Relaxed point defects in InGaAgO4Au (P21/m)

Each is one defect in a periodic cell, named by the atoms that it adds and removes. Nearby atoms may have rearranged, and its site needn't be the most stable one. Unless it was free, the lattice is the bulk crystal's, which may come from another functional.

O in place of one Ga atom (Ag12Au12Ga11In12O49, charge +1), loosely relaxed in r2SCAN:
96
Lattice="-10.8463 0 -0.0099 -5.4231 9.434 -0.0049 -0.0006 0 -12.5128" pbc="T T T"
In -4.084 0.792 -12.467
In -1.385 2.363 -12.507
In -4.086 3.933 -12.477
In -9.505 7.075 -12.493
O -7.713 0.796 -11.389
O -2.257 0.785 -11.375
O -10.406 2.359 -11.356
O -13.108 3.936 -11.379
O -7.681 3.939 -11.414
O -13.114 7.085 -11.399
O -7.676 7.082 -11.399
O -4.996 8.661 -11.399
O -5.015 2.363 -11.328
O -10.419 5.501 -11.345
O -5.005 5.523 -11.34
O -10.433 8.645 -11.332
Au -5.062 8.572 -9.374
Ag -7.703 0.812 -9.281
Ag -2.25 0.771 -9.284
Au -4.971 2.362 -9.268
Au -10.46 2.468 -9.299
Ag -2.287 3.932 -9.271
Ag -7.634 3.976 -9.33
Au -10.412 5.522 -9.289
Au -4.981 5.531 -9.282
Ag -13.095 7.069 -9.308
Ag -7.679 7.097 -9.285
Au -10.399 8.622 -9.275
O -7.248 0.79 -7.296
O -10.552 2.628 -7.308
O -7.626 3.971 -7.263
O -5.084 8.528 -7.35
O -2.288 0.767 -7.206
O -4.933 2.386 -7.223
O -2.266 3.92 -7.18
O -10.4 5.525 -7.247
O -4.952 5.535 -7.231
O -13.082 7.016 -7.229
O -7.64 7.115 -7.171
O -10.361 8.599 -7.233
O -9.73 0.157 -6.902
Ga -6.818 2.345 -6.277
Ga -1.34 2.327 -6.252
Ga -9.449 3.879 -6.268
Ga -12.192 5.465 -6.273
Ga -6.791 5.509 -6.282
Ga -9.477 7.059 -6.259
Ga -12.245 8.663 -6.301
Ga -4.07 0.791 -6.245
Ga -4.035 3.901 -6.243
Ga -14.81 6.965 -6.166
Ga -6.905 8.683 -6.141
O -8.585 5.537 -5.351
O -3.196 2.356 -5.302
O -8.415 2.619 -5.269
O -11.281 3.951 -5.251
O -5.816 3.993 -5.294
O -3.139 5.435 -5.291
O -11.285 7.047 -5.285
O -5.814 7.12 -5.289
O -13.919 8.445 -5.293
O -8.674 8.625 -5.283
O -5.822 0.773 -5.236
O -0.784 0.779 -5.184
Ag -8.543 2.41 -3.264
Ag -13.96 8.536 -3.262
Au -5.848 0.763 -3.211
Au -0.601 0.8 -3.207
Ag -3.225 2.343 -3.214
Au -11.28 3.928 -3.223
Au -5.851 3.97 -3.246
Ag -3.155 5.44 -3.195
Ag -8.598 5.512 -3.249
Au -11.299 7.057 -3.245
Au -5.839 7.097 -3.246
Ag -8.652 8.631 -3.195
O -5.885 0.78 -1.157
O -0.468 0.8 -1.162
O -8.616 2.363 -1.177
O -11.311 3.928 -1.172
O -5.879 3.935 -1.182
O -11.311 7.074 -1.184
O -5.881 7.085 -1.195
O -14.035 8.65 -1.17
O -3.209 2.356 -1.111
O -8.628 5.512 -1.142
O -3.197 5.493 -1.105
O -8.641 8.655 -1.111
In -9.497 0.799 -0.042
In -6.808 2.362 -0.026
In -9.497 3.931 -0.009
In -12.225 5.503 -0.013
In -6.803 5.514 -0.039
In -4.074 7.078 -0.013
In -12.232 8.652 -0.011
In -6.813 8.654 -0.037

O in place of one Ga atom (Ag12Au12Ga11In12O49, charge -1, atomic moments summing to 1.9 μB), loosely relaxed in r2SCAN:
96
Lattice="-10.8463 0 -0.0099 -5.4231 9.434 -0.0049 -0.0006 0 -12.5128" pbc="T T T"
In -9.49 0.771 -12.497
In -4.065 7.048 -12.458
In -12.21 8.628 -12.494
O -7.678 0.783 -11.387
O -2.25 0.764 -11.43
O -10.404 2.346 -11.361
O -4.99 2.331 -11.378
O -7.663 3.912 -11.446
O -2.249 3.91 -11.41
O -10.401 5.485 -11.374
O -5.002 5.463 -11.377
O -13.08 7.038 -11.393
O -7.657 7.043 -11.436
O -10.392 8.627 -11.376
O -4.992 8.641 -11.343
Ag -7.672 3.965 -9.352
Ag -7.724 0.819 -9.268
Ag -2.25 0.808 -9.337
Au -4.99 2.356 -9.307
Au -10.452 2.466 -9.288
Ag -13.111 3.958 -9.306
Au -5.005 5.47 -9.324
Au -10.424 5.55 -9.308
Ag -13.106 7.108 -9.289
Ag -7.666 7.081 -9.319
Au -5.02 8.599 -9.272
Au -10.384 8.656 -9.325
O -2.278 0.842 -7.261
O -4.961 2.399 -7.262
O -10.556 2.68 -7.294
O -7.662 4 -7.282
O -5.007 5.475 -7.284
O -10.438 5.607 -7.266
O -5.102 8.424 -7.268
O -10.344 8.664 -7.288
O -7.387 0.814 -7.236
O -13.128 4.008 -7.205
O -13.102 7.145 -7.182
O -7.67 7.106 -7.216
Ga -4.134 7.044 -6.369
Ga -12.117 8.736 -6.381
Ga -4.015 0.844 -6.275
Ga -12.19 2.39 -6.292
Ga -6.851 2.379 -6.294
Ga -9.487 3.941 -6.293
Ga -4.059 3.954 -6.287
Ga -6.831 5.529 -6.292
Ga -12.236 5.554 -6.274
Ga -9.444 7.116 -6.298
Ga -6.765 8.727 -6.284
O -8.62 5.577 -5.372
O -3.212 5.556 -5.352
O -8.627 8.675 -5.369
O -5.79 0.807 -5.262
O -3.209 2.431 -5.347
O -8.415 2.746 -5.26
O -11.319 4.04 -5.266
O -5.834 3.989 -5.322
O -11.27 7.128 -5.302
O -5.876 7.058 -5.269
O -13.873 8.456 -5.26
O -0.821 0.852 -5.218
O -9.129 0.133 -4.731
Ag -8.588 2.401 -3.271
Ag -3.174 2.351 -3.256
Au -5.859 3.926 -3.278
Ag -8.595 5.494 -3.276
Au -11.237 7.077 -3.257
Ag -8.588 8.639 -3.268
Au -5.823 0.775 -3.235
Au -0.597 0.827 -3.234
Au -11.299 3.978 -3.241
Ag -3.216 5.395 -3.247
Au -5.855 7.058 -3.241
Ag -13.784 8.241 -3.11
O -5.878 0.745 -1.179
O -11.28 0.768 -1.181
O -8.616 2.315 -1.17
O -3.182 2.339 -1.151
O -11.292 3.911 -1.185
O -5.864 3.893 -1.213
O -8.616 5.47 -1.168
O -11.289 7.059 -1.191
O -5.845 7.058 -1.184
O -8.604 8.617 -1.155
O -3.189 5.49 -1.131
O -14.027 8.616 -1.075
In -6.791 5.477 -0.081
In -4.058 0.762 -0.025
In -6.797 2.329 -0.05
In -1.364 2.337 -0.025
In -9.484 3.901 -0.018
In -4.062 3.903 -0.01
In -12.213 5.482 -0.04
In -9.476 7.049 -0.018
In -6.785 8.628 -0.043

O in place of one Ga atom (Ag12Au12Ga11In12O49, charge -3), loosely relaxed in r2SCAN:
96
Lattice="-10.8463 0 -0.0099 -5.4231 9.434 -0.0049 -0.0006 0 -12.5128" pbc="T T T"
In -9.512 3.944 -12.516
In -4.095 7.08 -12.467
In -12.222 8.664 -12.517
In -9.514 0.805 -12.408
O -7.667 0.812 -11.364
O -2.274 0.8 -11.419
O -5.002 2.372 -11.373
O -13.114 3.961 -11.442
O -7.682 3.957 -11.44
O -10.432 5.53 -11.395
O -5.022 5.492 -11.379
O -13.096 7.068 -11.426
O -7.691 7.077 -11.441
O -10.408 8.654 -11.381
O -10.443 2.396 -11.336
O -5.028 8.649 -11.317
Ag -7.675 0.791 -9.258
Ag -2.258 0.794 -9.325
Au -10.461 2.447 -9.265
Au -4.982 2.358 -9.299
Ag -7.673 3.947 -9.344
Ag -2.271 3.935 -9.311
Au -10.404 5.528 -9.32
Au -5.002 5.466 -9.316
Ag -13.076 7.038 -9.346
Ag -7.677 7.067 -9.319
Au -10.374 8.645 -9.321
Au -5.032 8.576 -9.252
O -2.261 0.782 -7.255
O -4.95 2.359 -7.26
O -10.522 2.597 -7.279
O -7.623 3.96 -7.278
O -10.386 5.526 -7.277
O -4.976 5.451 -7.277
O -13.031 6.999 -7.286
O -5.081 8.4 -7.266
O -10.341 8.618 -7.284
O -7.376 0.76 -7.242
O -13.095 3.923 -7.222
O -7.648 7.064 -7.217
Ga -12.156 8.646 -6.365
Ga -4.008 0.786 -6.27
Ga -12.178 2.329 -6.286
Ga -6.855 2.313 -6.264
Ga -9.442 3.888 -6.286
Ga -4.03 3.909 -6.285
Ga -12.204 5.481 -6.306
Ga -6.795 5.485 -6.296
Ga -4.055 7.038 -6.347
Ga -9.429 7.063 -6.295
Ga -6.739 8.676 -6.268
O -3.195 2.376 -5.367
O -8.585 5.536 -5.38
O -3.171 5.478 -5.378
O -8.606 8.618 -5.376
O -5.768 0.762 -5.275
O -5.807 3.946 -5.32
O -11.298 3.978 -5.278
O -11.227 7.046 -5.336
O -5.858 7.019 -5.274
O -13.74 8.219 -5.311
O -0.825 0.802 -5.196
O -8.406 2.715 -5.237
O -8.909 0.084 -4.932
Ag -3.179 2.375 -3.26
Au -5.84 3.931 -3.277
Au -11.313 3.966 -3.252
Ag -8.592 5.501 -3.284
Ag -3.19 5.537 -3.271
Au -11.276 7.091 -3.29
Ag -8.591 8.65 -3.272
Au -5.829 0.766 -3.242
Au -0.613 0.816 -3.21
Ag -8.591 2.488 -3.216
Au -5.856 7.063 -3.244
Ag -14.215 9.08 -2.988
O -5.89 0.791 -1.168
O -11.31 3.942 -1.188
O -5.888 3.93 -1.203
O -8.636 5.504 -1.165
O -11.315 7.107 -1.213
O -5.875 7.093 -1.177
O -11.29 0.805 -1.134
O -8.647 2.35 -1.092
O -3.2 2.373 -1.135
O -3.221 5.533 -1.143
O -8.62 8.663 -1.147
O -14.058 8.657 -1.003
In -12.233 5.523 -0.083
In -6.813 5.515 -0.079
In -4.08 0.801 -0.016
In -6.812 2.367 -0.034
In -1.385 2.375 -0.024
In -4.084 3.94 -0.026
In -9.504 7.087 -0.044
In -6.805 8.662 -0.034

O in place of one Ga atom (Ag12Au12Ga11In12O49, charge -2, atomic moments summing to 0.9 μB), loosely relaxed in r2SCAN:
96
Lattice="-10.8463 0 -0.0099 -5.4231 9.434 -0.0049 -0.0006 0 -12.5128" pbc="T T T"
In -9.506 3.945 -12.504
In -4.086 7.084 -12.495
In -9.509 0.811 -12.412
O -7.671 0.808 -11.372
O -2.267 0.801 -11.418
O -5 2.372 -11.373
O -13.114 3.961 -11.435
O -7.681 3.955 -11.434
O -10.434 5.53 -11.386
O -5.013 5.505 -11.388
O -13.104 7.086 -11.437
O -7.686 7.081 -11.438
O -10.415 8.659 -11.387
O -10.436 2.39 -11.332
O -5.016 8.653 -11.333
Ag -7.691 0.782 -9.254
Ag -2.243 0.791 -9.321
Au -4.976 2.347 -9.298
Au -10.456 2.443 -9.258
Ag -7.676 3.936 -9.337
Ag -2.264 3.939 -9.306
Au -10.415 5.532 -9.312
Au -4.998 5.461 -9.329
Ag -13.085 7.062 -9.344
Ag -7.672 7.063 -9.314
Au -10.377 8.643 -9.327
Au -5.02 8.566 -9.262
O -4.938 2.348 -7.256
O -10.521 2.601 -7.263
O -7.631 3.943 -7.264
O -4.983 5.428 -7.286
O -10.395 5.534 -7.268
O -13.046 7.029 -7.265
O -5.077 8.378 -7.264
O -10.32 8.614 -7.286
O -7.369 0.746 -7.224
O -2.246 0.777 -7.243
O -13.096 3.93 -7.213
O -7.647 7.052 -7.211
Ga -4.082 6.997 -6.374
Ga -12.113 8.643 -6.38
Ga -3.996 0.786 -6.268
Ga -12.172 2.332 -6.28
Ga -6.851 2.311 -6.263
Ga -9.449 3.879 -6.275
Ga -4.031 3.897 -6.287
Ga -12.205 5.482 -6.302
Ga -6.802 5.471 -6.293
Ga -9.423 7.056 -6.294
Ga -6.734 8.667 -6.267
O -8.59 5.527 -5.365
O -3.176 5.487 -5.376
O -8.603 8.615 -5.362
O -5.767 0.752 -5.259
O -3.188 2.372 -5.35
O -5.805 3.942 -5.314
O -11.302 3.985 -5.262
O -5.852 7.009 -5.269
O -11.244 7.063 -5.326
O -13.78 8.258 -5.305
O -0.82 0.798 -5.186
O -8.409 2.689 -5.225
O -8.969 0.082 -5.039
Ag -3.183 2.372 -3.252
Au -5.833 3.932 -3.273
Ag -8.606 5.527 -3.271
Ag -3.185 5.522 -3.271
Au -11.284 7.089 -3.281
Ag -8.595 8.638 -3.266
Au -5.825 0.763 -3.235
Au -0.608 0.82 -3.205
Ag -8.561 2.539 -3.201
Au -11.309 3.968 -3.239
Au -5.85 7.051 -3.244
Ag -14.274 9.135 -3.073
O -5.893 0.798 -1.174
O -11.305 3.941 -1.18
O -5.885 3.933 -1.203
O -8.635 5.506 -1.159
O -3.212 5.529 -1.155
O -11.316 7.103 -1.214
O -5.875 7.098 -1.185
O -8.621 8.663 -1.154
O -11.287 0.807 -1.149
O -8.642 2.351 -1.109
O -3.195 2.371 -1.139
O -14.06 8.677 -1.075
In -12.235 5.523 -0.07
In -6.811 5.514 -0.069
In -4.075 0.8 -0.012
In -6.81 2.372 -0.026
In -1.384 2.377 -0.014
In -4.08 3.944 -0.022
In -9.502 7.088 -0.032
In -12.226 8.668 -0.02
In -6.808 8.664 -0.032

O in place of one Au atom (Ag12Au11Ga12In12O49, charge -1), loosely relaxed in r2SCAN:
96
Lattice="-10.8463 0 -0.0099 -5.4231 9.434 -0.0049 -0.0006 0 -12.5128" pbc="T T T"
In -9.496 0.784 -12.492
In -4.092 0.784 -12.505
In -9.484 3.922 -12.496
In -4.07 3.929 -12.491
In -14.909 7.082 -12.504
In -9.491 7.074 -12.498
O -7.706 0.785 -11.366
O -2.26 0.784 -11.402
O -13.086 3.939 -11.402
O -7.655 3.908 -11.41
O -13.079 7.094 -11.415
O -7.664 7.066 -11.396
O -10.432 2.359 -11.341
O -4.978 2.388 -11.307
O -10.41 5.492 -11.341
O -4.987 5.514 -11.336
O -10.4 8.616 -11.314
O -5.009 8.645 -11.336
Ag -7.676 0.789 -9.285
Ag -2.253 0.785 -9.304
Au -10.412 2.356 -9.289
Au -4.982 2.38 -9.275
Ag -13.091 3.931 -9.304
Ag -7.669 3.92 -9.31
Au -10.407 5.494 -9.29
Au -4.983 5.507 -9.284
Ag -13.089 7.082 -9.312
Ag -7.668 7.072 -9.298
Au -10.4 8.625 -9.281
Au -4.989 8.646 -9.283
O -7.644 0.79 -7.173
O -2.218 0.786 -7.19
O -10.395 2.354 -7.231
O -4.981 2.364 -7.225
O -13.075 3.93 -7.19
O -7.663 3.935 -7.192
O -10.4 5.498 -7.234
O -4.978 5.503 -7.227
O -13.084 7.07 -7.192
O -7.653 7.073 -7.185
O -10.404 8.638 -7.233
O -4.972 8.648 -7.226
Ga -4.006 0.783 -6.261
Ga -6.797 2.382 -6.263
Ga -12.212 5.499 -6.266
Ga -6.792 5.505 -6.262
Ga -14.883 7.072 -6.252
Ga -12.22 8.629 -6.265
Ga -6.787 8.646 -6.254
Ga -9.452 0.785 -6.243
Ga -1.367 2.358 -6.248
Ga -9.46 3.93 -6.248
Ga -4.034 3.924 -6.241
Ga -9.459 7.078 -6.25
O -11.27 0.785 -5.289
O -5.817 0.781 -5.332
O -8.586 2.359 -5.332
O -3.168 2.353 -5.343
O -11.269 3.924 -5.291
O -5.855 3.937 -5.286
O -8.595 5.505 -5.338
O -3.17 5.499 -5.333
O -11.278 7.068 -5.293
O -5.852 7.077 -5.286
O -14.013 8.642 -5.34
O -8.589 8.646 -5.348
O -5.674 0.755 -3.831
Au -11.289 0.785 -3.23
Ag -8.553 2.349 -3.216
Ag -3.369 2.273 -3.215
Au -11.279 3.915 -3.229
Au -5.877 3.926 -3.226
Ag -8.596 5.519 -3.218
Ag -3.171 5.488 -3.212
Au -11.291 7.077 -3.232
Au -5.866 7.09 -3.225
Ag -13.971 8.662 -3.222
Ag -8.779 8.721 -3.223
O -11.294 0.784 -1.177
O -11.288 3.926 -1.173
O -5.869 3.943 -1.177
O -11.289 7.059 -1.182
O -5.87 7.074 -1.17
O -5.855 0.783 -1.089
O -8.627 2.353 -1.121
O -3.193 2.368 -1.112
O -8.616 5.498 -1.114
O -3.194 5.503 -1.107
O -14.051 8.649 -1.123
O -8.616 8.634 -1.121
In -6.777 2.326 -0.05
In -12.2 8.677 -0.053
In -1.384 2.355 -0.029
In -12.214 5.508 -0.031
In -6.791 5.495 -0.024
In -6.807 8.647 -0.035

O in place of one In atom (Ag12Au12Ga12In11O49, charge +1), loosely relaxed in r2SCAN:
96
Lattice="-10.8463 0 -0.0099 -5.4231 9.434 -0.0049 -0.0006 0 -12.5128" pbc="T T T"
In -4.009 0.783 -12.484
In -9.45 3.833 -12.495
In -4.014 3.929 -12.484
In -12.172 5.486 -12.503
In -6.752 5.517 -12.503
In -9.436 7.076 -12.485
In -14.876 7.166 -12.501
O -9.038 0.785 -12.179
O -7.862 0.784 -11.44
O -2.213 0.785 -11.358
O -5.039 2.329 -11.374
O -13.043 3.892 -11.398
O -7.605 3.878 -11.416
O -13.03 7.126 -11.415
O -7.62 7.116 -11.391
O -10.47 8.676 -11.377
O -10.351 5.502 -11.335
O -4.929 5.505 -11.336
O -10.404 2.453 -11.203
O -4.97 8.572 -11.214
Ag -7.944 0.804 -9.315
Ag -2.215 0.786 -9.284
Au -5.034 2.332 -9.319
Ag -7.659 3.922 -9.313
Ag -2.238 3.889 -9.293
Au -10.396 5.506 -9.291
Au -4.966 5.491 -9.289
Ag -13.085 7.07 -9.316
Ag -7.672 7.093 -9.297
Au -10.479 8.671 -9.322
Au -10.444 2.474 -9.235
Au -5.017 8.562 -9.241
O -5.008 2.353 -7.259
O -10.438 8.649 -7.26
O -7.715 0.792 -7.2
O -2.262 0.788 -7.184
O -10.43 2.381 -7.192
O -7.691 3.94 -7.192
O -2.259 3.929 -7.175
O -10.428 5.51 -7.233
O -4.999 5.501 -7.23
O -13.118 7.074 -7.199
O -7.691 7.084 -7.178
O -5.009 8.638 -7.193
Ga -4.068 0.787 -6.267
Ga -6.82 2.365 -6.294
Ga -4.064 3.932 -6.251
Ga -12.248 5.507 -6.266
Ga -6.822 5.508 -6.262
Ga -12.246 8.649 -6.297
Ga -9.497 0.786 -6.228
Ga -1.399 2.359 -6.233
Ga -9.486 3.942 -6.239
Ga -9.485 7.077 -6.25
Ga -4.071 7.066 -6.237
Ga -6.822 8.648 -6.241
O -5.888 0.786 -5.311
O -0.461 0.789 -5.273
O -8.605 2.363 -5.326
O -3.209 2.354 -5.326
O -11.303 3.944 -5.265
O -5.875 3.927 -5.299
O -8.622 5.506 -5.313
O -3.194 5.504 -5.306
O -11.304 7.079 -5.295
O -5.885 7.065 -5.27
O -14.031 8.642 -5.331
O -8.635 8.655 -5.32
Au -5.868 0.772 -3.26
Ag -13.966 8.538 -3.253
Au -0.458 0.793 -3.209
Ag -3.167 2.347 -3.197
Ag -8.528 2.484 -3.244
Au -11.271 3.924 -3.216
Au -5.841 3.952 -3.248
Ag -14.01 5.505 -3.193
Ag -8.582 5.512 -3.187
Au -11.281 7.051 -3.246
Au -5.851 7.079 -3.212
Ag -8.582 8.665 -3.201
O -13.977 8.618 -1.252
O -11.279 0.785 -1.231
O -5.834 0.781 -1.202
O -8.552 2.373 -1.24
O -11.251 3.937 -1.178
O -5.799 3.972 -1.205
O -11.224 7.028 -1.206
O -5.831 7.066 -1.168
O -3.138 2.358 -1.095
O -13.991 5.529 -1.097
O -8.578 5.471 -1.088
O -8.563 8.64 -1.106
In -6.773 2.384 -0.166
In -12.203 8.62 -0.171
In -12.081 2.294 -0.028
In -6.659 8.708 -0.024

O in place of one In atom (Ag12Au12Ga12In11O49, charge -1), loosely relaxed in r2SCAN:
96
Lattice="-10.8463 0 -0.0099 -5.4231 9.434 -0.0049 -0.0006 0 -12.5128" pbc="T T T"
In -4.033 3.965 -12.512
In -9.457 7.039 -12.517
In -6.753 2.296 -12.382
In -9.485 3.815 -12.403
In -14.908 7.192 -12.411
In -12.175 8.709 -12.388
O -13.049 3.941 -11.451
O -2.23 0.786 -11.395
O -7.638 3.928 -11.404
O -10.393 5.501 -11.352
O -13.063 7.079 -11.411
O -7.627 7.066 -11.445
O -10.416 2.354 -11.32
O -4.883 2.376 -11.321
O -4.969 5.506 -11.348
O -10.305 8.631 -11.327
O -4.994 8.651 -11.314
O -7.482 0.785 -11.234
Ag -2.245 0.79 -9.31
Au -10.421 2.373 -9.318
Au -4.946 2.361 -9.273
Ag -13.086 3.941 -9.338
Ag -7.677 3.914 -9.293
Au -10.412 5.516 -9.296
Au -4.989 5.489 -9.293
Ag -13.097 7.095 -9.299
Ag -7.657 7.068 -9.333
Au -10.368 8.642 -9.278
Au -4.996 8.631 -9.312
Ag -7.649 0.782 -9.227
O -10.419 2.379 -7.252
O -2.277 0.789 -7.195
O -5.005 2.359 -7.21
O -13.106 3.939 -7.201
O -7.674 3.938 -7.175
O -10.423 5.523 -7.23
O -5.001 5.488 -7.227
O -13.097 7.073 -7.178
O -7.684 7.073 -7.195
O -10.43 8.65 -7.214
O -4.998 8.628 -7.246
O -7.676 0.789 -7.146
Ga -9.492 0.786 -6.29
Ga -1.389 2.363 -6.296
Ga -9.487 3.939 -6.269
Ga -12.24 5.505 -6.267
Ga -6.817 5.508 -6.262
Ga -4.063 7.069 -6.264
Ga -6.813 8.648 -6.297
Ga -4.06 0.787 -6.241
Ga -6.813 2.366 -6.245
Ga -4.058 3.93 -6.245
Ga -9.479 7.081 -6.246
Ga -12.238 8.644 -6.247
O -11.288 0.787 -5.364
O -14.053 8.635 -5.351
O -5.871 0.789 -5.258
O -8.629 2.369 -5.349
O -3.182 2.362 -5.336
O -11.299 3.942 -5.298
O -5.876 3.93 -5.264
O -8.619 5.509 -5.325
O -3.196 5.501 -5.321
O -11.3 7.08 -5.265
O -5.876 7.068 -5.293
O -8.606 8.646 -5.335
Au -0.565 0.781 -3.312
Au -5.857 0.786 -3.194
Ag -8.672 2.291 -3.244
Ag -3.161 2.379 -3.216
Au -11.265 3.935 -3.241
Au -5.892 3.894 -3.203
Ag -8.615 5.452 -3.208
Ag -14.036 5.551 -3.214
Au -11.315 7.113 -3.208
Au -5.84 7.066 -3.236
Ag -8.59 8.627 -3.219
Ag -14.09 8.707 -3.248
O -0.796 0.786 -1.36
O -11.222 3.934 -1.195
O -11.325 7.142 -1.156
O -5.8 7.07 -1.19
O -5.835 0.785 -1.142
O -8.574 2 -1.136
O -3.177 2.42 -1.124
O -5.901 3.861 -1.149
O -8.623 5.364 -1.104
O -14.047 5.638 -1.11
O -8.602 8.585 -1.129
O -13.997 9 -1.141
O -9.256 0.786 -0.66
In -12.189 5.506 -0.057
In -6.765 5.501 -0.053
In -3.995 0.787 -0.022
In -12.125 2.311 -0.037
In -6.701 8.694 -0.031

O in place of one In atom (Ag12Au12Ga12In11O49, charge -3), loosely relaxed in r2SCAN:
96
Lattice="-10.8463 0 -0.0099 -5.4231 9.434 -0.0049 -0.0006 0 -12.5128" pbc="T T T"
In -4.041 0.776 -12.496
In -6.856 2.267 -12.465
In -4.016 3.918 -12.476
In -9.459 7.074 -12.473
In -14.889 7.176 -12.504
In -9.488 3.832 -12.404
O -2.246 0.765 -11.378
O -13.045 3.9 -11.419
O -7.626 3.926 -11.387
O -13.061 7.034 -11.383
O -7.617 7.067 -11.404
O -4.953 2.362 -11.331
O -10.39 5.511 -11.318
O -4.955 5.507 -11.344
O -10.389 8.628 -11.348
O -4.98 8.6 -11.285
O -7.451 0.732 -11.244
O -10.492 2.454 -11.189
Ag -7.655 0.727 -9.266
Ag -2.255 0.775 -9.297
Au -4.98 2.341 -9.294
Ag -7.677 3.908 -9.303
Ag -2.273 3.927 -9.31
Au -10.424 5.509 -9.282
Au -4.989 5.492 -9.299
Ag -13.113 7.066 -9.301
Ag -7.666 7.067 -9.31
Au -10.403 8.63 -9.304
Au -5.013 8.607 -9.302
Au -10.51 2.399 -9.237
O -7.687 0.74 -7.188
O -2.3 0.769 -7.173
O -10.489 2.349 -7.196
O -5.014 2.342 -7.225
O -7.686 3.935 -7.189
O -2.291 3.92 -7.165
O -10.447 5.493 -7.213
O -5.018 5.482 -7.222
O -13.118 7.048 -7.171
O -7.707 7.058 -7.173
O -10.434 8.622 -7.226
O -5.028 8.614 -7.226
Ga -9.526 0.743 -6.301
Ga -6.82 2.336 -6.301
Ga -9.518 3.923 -6.276
Ga -12.251 8.626 -6.261
Ga -6.838 8.634 -6.264
Ga -4.078 0.762 -6.239
Ga -1.423 2.339 -6.246
Ga -4.082 3.918 -6.234
Ga -12.266 5.485 -6.244
Ga -6.836 5.488 -6.248
Ga -9.502 7.057 -6.235
Ga -4.085 7.053 -6.243
O -8.648 2.316 -5.472
O -14.067 8.63 -5.352
O -5.884 0.771 -5.29
O -0.477 0.755 -5.309
O -3.217 2.342 -5.318
O -11.325 3.93 -5.279
O -5.888 3.909 -5.275
O -8.64 5.477 -5.317
O -3.22 5.492 -5.308
O -11.316 7.065 -5.273
O -5.901 7.05 -5.287
O -8.635 8.622 -5.319
Ag -8.563 2.378 -3.455
Au -5.859 0.782 -3.216
Au -0.503 0.756 -3.245
Ag -3.158 2.343 -3.181
Au -11.283 3.923 -3.211
Au -5.826 3.904 -3.19
Ag -8.63 5.475 -3.165
Ag -3.185 5.516 -3.178
Au -5.881 7.04 -3.223
Au -11.284 7.076 -3.199
Ag -14.033 8.628 -3.246
Ag -8.588 8.628 -3.185
O -8.198 2.889 -1.585
O -0.561 0.741 -1.274
O -5.84 0.788 -1.177
O -11.249 3.933 -1.174
O -5.864 7.03 -1.191
O -11.257 7.083 -1.158
O -13.943 8.504 -1.245
O -3.128 2.347 -1.09
O -5.797 3.889 -1.137
O -8.635 5.482 -1.056
O -3.178 5.502 -1.091
O -8.572 8.625 -1.095
O -8.943 1.908 -0.689
In -12.073 2.27 -0.026
In -12.191 5.494 -0.029
In -6.767 5.473 -0.041
In -12.301 8.684 -0.023
In -6.673 8.679 -0.006

O in place of one In atom (Ag12Au12Ga12In11O49, charge -2, atomic moments summing to 0.9 μB), loosely relaxed in r2SCAN:
96
Lattice="-10.8463 0 -0.0099 -5.4231 9.434 -0.0049 -0.0006 0 -12.5128" pbc="T T T"
In -4.026 0.778 -12.508
In -4.016 3.938 -12.484
In -9.454 7.088 -12.485
In -14.888 7.178 -12.509
In -6.774 2.31 -12.424
In -9.493 3.856 -12.361
O -2.241 0.774 -11.378
O -13.047 3.926 -11.415
O -7.623 3.932 -11.382
O -13.055 7.062 -11.39
O -7.622 7.093 -11.409
O -10.416 8.651 -11.363
O -7.523 0.771 -11.277
O -4.918 2.364 -11.315
O -10.388 5.539 -11.31
O -4.958 5.513 -11.347
O -4.965 8.613 -11.291
O -10.497 2.463 -11.194
Ag -7.613 0.719 -9.285
Ag -2.253 0.775 -9.298
Au -4.972 2.347 -9.28
Ag -7.675 3.923 -9.293
Ag -2.264 3.925 -9.306
Au -10.421 5.518 -9.276
Au -4.992 5.493 -9.3
Ag -13.118 7.06 -9.308
Ag -7.669 7.075 -9.313
Au -10.426 8.635 -9.316
Au -5.007 8.613 -9.307
Au -10.494 2.407 -9.237
O -7.684 0.739 -7.204
O -2.299 0.761 -7.182
O -10.477 2.344 -7.197
O -5.016 2.335 -7.22
O -7.691 3.922 -7.183
O -2.284 3.907 -7.168
O -10.445 5.483 -7.214
O -5.02 5.47 -7.225
O -13.118 7.038 -7.183
O -7.709 7.046 -7.179
O -10.439 8.616 -7.24
O -5.028 8.609 -7.234
Ga -9.524 0.736 -6.304
Ga -6.822 2.33 -6.292
Ga -9.517 3.914 -6.268
Ga -4.085 7.045 -6.255
Ga -12.25 8.616 -6.269
Ga -6.838 8.623 -6.274
Ga -4.078 0.754 -6.242
Ga -1.421 2.329 -6.247
Ga -4.081 3.912 -6.233
Ga -12.265 5.475 -6.247
Ga -6.837 5.478 -6.247
Ga -9.502 7.047 -6.239
O -8.643 2.305 -5.446
O -14.063 8.623 -5.365
O -0.48 0.746 -5.31
O -5.889 0.761 -5.29
O -3.215 2.334 -5.319
O -11.322 3.92 -5.272
O -5.891 3.9 -5.27
O -8.64 5.469 -5.311
O -3.218 5.484 -5.313
O -5.901 7.042 -5.293
O -11.316 7.057 -5.28
O -8.638 8.616 -5.329
Ag -8.634 2.324 -3.413
Ag -14.029 8.609 -3.265
Au -5.868 0.787 -3.219
Au -0.505 0.764 -3.249
Ag -3.159 2.349 -3.188
Au -11.271 3.929 -3.206
Au -5.851 3.901 -3.193
Ag -8.624 5.473 -3.165
Ag -3.181 5.515 -3.186
Au -5.88 7.045 -3.23
Au -11.276 7.077 -3.21
Ag -8.585 8.632 -3.198
O -8.29 2.758 -1.499
O -0.53 0.789 -1.273
O -13.951 8.508 -1.262
O -5.844 0.816 -1.17
O -11.224 3.935 -1.162
O -5.863 7.046 -1.196
O -11.249 7.093 -1.169
O -3.137 2.365 -1.094
O -5.828 3.897 -1.137
O -8.635 5.459 -1.056
O -3.169 5.51 -1.098
O -8.554 8.635 -1.105
O -8.936 1.79 -0.593
In -12.307 8.696 -0.056
In -12.096 2.296 -0.016
In -12.184 5.512 -0.03
In -6.768 5.503 -0.036
In -6.653 8.702 -0.013
